Relaxed crystal structures

Ba6N3I2Cl (P-3m1), relaxed in r2SCAN:
{"group": "P-3m1", "cell": {"a": 4.175, "c": 24.266}, "sites": [["Ba", "2c", 0, 0, 0.2852], ["Ba", "2d", "1/3", "2/3", 0.0598], ["Ba", "2d", "1/3", "2/3", 0.5951], ["N", "1a", 0, 0, 0], ["N", "2d", "1/3", "2/3", 0.3452], ["I", "2d", "1/3", "2/3", 0.8275], ["Cl", "1b", 0, 0, 0.5]]}

BaIClF (I4/mmm), relaxed in r2SCAN:
{"group": "I4/mmm", "cell": {"a": 4.364, "c": 28.627}, "sites": [["Ba", "4e", 0, 0, 0.3023], ["F", "4d", 0, 0.5, 0.25], ["Cl", "4e", 0, 0, 0.1618], ["I", "4e", 0, 0, 0.0471]]}

Ba2TeCl3 (I4/mmm), relaxed in PBE:
{"group": "I4/mmm", "cell": {"a": 5.064, "c": 33.346}, "sites": [["Ba", "4e", 0, 0, 0.4197], ["Ba", "4e", 0, 0, 0.1935], ["Te", "4e", 0, 0, 0.0419], ["Cl", "8g", 0, 0.5, 0.137], ["Cl", "4d", 0, 0.5, 0.25]]}

Ba2TeCl3 (I4/mmm), relaxed in r2SCAN:
{"group": "I4/mmm", "cell": {"a": 5.043, "c": 33.162}, "sites": [["Ba", "4e", 0, 0, 0.42], ["Ba", "4e", 0, 0, 0.1934], ["Te", "4e", 0, 0, 0.0419], ["Cl", "8g", 0, 0.5, 0.1368], ["Cl", "4d", 0, 0.5, 0.25]]}

Ba2SeCl3 (I4/mmm), relaxed in r2SCAN:
{"group": "I4/mmm", "cell": {"a": 4.95, "c": 32.321}, "sites": [["Ba", "4e", 0, 0, 0.4268], ["Ba", "4e", 0, 0, 0.191], ["Se", "4e", 0, 0, 0.0374], ["Cl", "8g", 0, 0.5, 0.1321], ["Cl", "4d", 0, 0.5, 0.25]]}

Ba2TeClF2 (Cmmm), relaxed in r2SCAN:
{"group": "Cmmm", "cell": {"a": 6.344, "b": 18.031, "c": 6.31}, "sites": [["Ba", "4i", 0, 0.3354, 0], ["Ba", "4j", 0, 0.1763, 0.5], ["Te", "4i", 0, 0.0759, 0], ["Cl", "4j", 0, 0.378, 0.5], ["F", "8m", 0.25, 0.25, 0.2327]]}

Ba2TeBr2Cl (I4/mmm), relaxed in PBE:
{"group": "I4/mmm", "cell": {"a": 5.196, "c": 34.099}, "sites": [["Ba", "4e", 0, 0, 0.4229], ["Ba", "4e", 0, 0, 0.1962], ["Te", "4e", 0, 0, 0.0412], ["Br", "8g", 0, 0.5, 0.1366], ["Cl", "4d", 0, 0.5, 0.25]]}

Ba2TeBrCl2 (I4/mmm), relaxed in r2SCAN:
{"group": "I4/mmm", "cell": {"a": 5.115, "c": 33.563}, "sites": [["Ba", "4e", 0, 0, 0.421], ["Ba", "4e", 0, 0, 0.1892], ["Te", "4e", 0, 0, 0.0414], ["Cl", "8g", 0, 0.5, 0.1344], ["Br", "4d", 0, 0.5, 0.25]]}
